Relaxed crystal structures

Li4Ti3O8 (C2), relaxed in r2SCAN:
{"group": "C2", "cell": {"a": 5.711, "b": 8.631, "c": 6.408, "beta": 116.92}, "sites": [["Ti", "2a", 0, 0, 0], ["Ti", "4c", 0.1309, 0.2462, 0.7523], ["Li", "4c", 0.3771, 0.2734, 0.2676], ["Li", "4c", 0.2688, 0.0033, 0.5214], ["O", "2a", 0, 0.2283, 0], ["O", "2a", 0, 0.7657, 0], ["O", "4c", 0.3545, 0.9668, 0.2404], ["O", "4c", 0.8882, 0.0222, 0.2425], ["O", "4c", 0.2329, 0.2472, 0.5013]]}

Li4Ti3O8 (C2), relaxed in r2SCAN:
{"group": "C2", "cell": {"a": 8.669, "b": 5.699, "c": 7.182, "beta": 127.35}, "sites": [["Li", "4c", 0.0813, 0, 0.732], ["Li", "4c", 0.2391, 0.2492, 0.4793], ["Ti", "2a", 0, 0.7069, 0], ["Ti", "4c", 0.1403, 0.4968, 0.7522], ["O", "2b", 0, 0.2639, 0.5], ["O", "2b", 0, 0.7278, 0.5], ["O", "4c", 0.091, 0.5043, 0.2433], ["O", "4c", 0.1453, 0.9773, 0.2435], ["O", "4c", 0.2307, 0.7401, 0.0026]]}

Li2Ti2O5 (C2/m), relaxed in r2SCAN:
{"group": "C2/m", "cell": {"a": 5.324, "b": 14.074, "c": 5.242, "beta": 115.54}, "sites": [["Ti", "4g", 0, 0.1968, 0], ["Ti", "4h", 0, 0.1049, 0.5], ["Li", "2a", 0, 0, 0], ["Li", "2d", 0, 0.5, 0.5], ["Li", "4g", 0, 0.4078, 0], ["O", "4i", 0.2404, 0, 0.7219], ["O", "8j", 0.205, 0.1054, 0.2668], ["O", "8j", 0.2329, 0.1949, 0.7923]]}

Li3Ti2O5 (C2/m), relaxed in r2SCAN:
{"group": "C2/m", "cell": {"a": 5.12, "b": 14.418, "c": 5.119, "beta": 110.93}, "sites": [["Ti", "4g", 0, 0.2016, 0], ["Ti", "4h", 0, 0.0956, 0.5], ["Li", "2a", 0, 0, 0], ["Li", "2d", 0, 0.5, 0.5], ["Li", "4g", 0, 0.409, 0], ["Li", "4h", 0, 0.3046, 0.5], ["O", "4i", 0.2465, 0, 0.7353], ["O", "8j", 0.2214, 0.1061, 0.2574], ["O", "8j", 0.243, 0.1995, 0.7622]]}

Li3Ti2O5 (C2/m), no spin, relaxed in r2SCAN:
{"group": "C2/m", "cell": {"a": 5.086, "b": 14.416, "c": 5.076, "beta": 110.62}, "sites": [["Ti", "4g", 0, 0.1998, 0], ["Ti", "4h", 0, 0.1007, 0.5], ["Li", "2a", 0, 0, 0], ["Li", "2d", 0, 0.5, 0.5], ["Li", "4g", 0, 0.4094, 0], ["Li", "4h", 0, 0.3063, 0.5], ["O", "4i", 0.2329, 0, 0.7267], ["O", "8j", 0.2291, 0.1061, 0.2526], ["O", "8j", 0.2455, 0.198, 0.756]]}
